Relaxed point defects in ThGeO4 (I41/amd)

Each is one defect in a periodic cell, named by the atoms that it adds and removes. Nearby atoms may have rearranged, and its site needn't be the most stable one. Unless it was free, the lattice is the bulk crystal's, which may come from another functional.

One Ge vacancy (Ge11O48Th12), relaxed in r2SCAN:
71
Lattice="-7.2584 7.2584 0 3.6292 -3.6292 -9.8333 -18.146 3.6292 3.2778" pbc="T T T"
Ge -0.025 -1.822 -8.954
Th -3.653 1.789 -8.99
O -3.681 -0.505 -8.531
O -7.295 -0.458 -7.898
O 0.002 -0.519 -7.765
O -7.256 4.144 -7.757
Ge -10.959 5.435 -7.373
Th -7.291 1.803 -7.348
O -12.191 1.807 -6.901
O -9.583 1.838 -6.877
O -4.975 1.838 -6.891
O -2.339 1.744 -6.848
O -19.514 5.388 -6.19
O -12.238 5.447 -6.192
O -9.63 5.437 -6.202
O -16.901 5.453 -6.186
Th -14.582 5.384 -5.751
Ge -10.905 1.816 -5.722
Ge -3.672 1.831 -5.709
Th -7.457 5.457 -5.669
O -14.607 3.272 -5.479
O -7.28 0.53 -5.261
O -7.287 3.179 -5.199
O -14.176 0.501 -5.047
O -10.882 0.49 -4.567
O -3.679 0.498 -4.551
O -10.918 3.131 -4.553
O -3.736 3.128 -4.52
Ge -7.288 1.816 -4.079
Th -18.185 5.442 -4.054
Th -10.995 5.449 -4.058
O -5.967 5.469 -3.672
O -21.733 8.122 -3.704
O -15.908 5.448 -3.584
O -13.248 5.442 -3.587
O -8.616 5.483 -3.578
O -13.349 1.497 -2.992
O -8.625 1.801 -2.932
O -5.981 1.794 -2.898
Th -10.936 1.781 -2.496
Th -3.64 1.781 -2.412
Ge -14.579 5.408 -2.448
Ge -7.259 5.49 -2.432
O -10.958 4.105 -1.971
O -10.947 6.738 -1.958
O -18.189 4.115 -1.919
O -18.185 6.757 -1.938
O -14.598 4.04 -1.336
O -7.255 4.125 -1.318
O -14.558 6.719 -1.273
O -7.248 6.766 -1.222
Th -7.289 1.802 -0.826
Ge -10.931 5.416 -0.797
Th -21.756 9.036 -0.756
Ge -18.187 5.447 -0.748
O -12.256 1.869 -0.381
O -9.611 1.86 -0.406
O -2.36 1.745 -0.29
O -4.985 1.822 -0.271
O -9.597 5.448 0.347
O -16.847 5.445 0.373
O -12.25 5.437 0.36
O -19.525 5.457 0.378
Ge -10.909 1.864 0.774
Th -14.577 5.432 0.832
O -14.555 3.099 1.299
O -14.566 7.75 1.304
O -21.788 7.751 1.307
O -18.18 7.787 1.873
Ge -21.827 9.058 2.487
Th -18.162 5.567 2.669
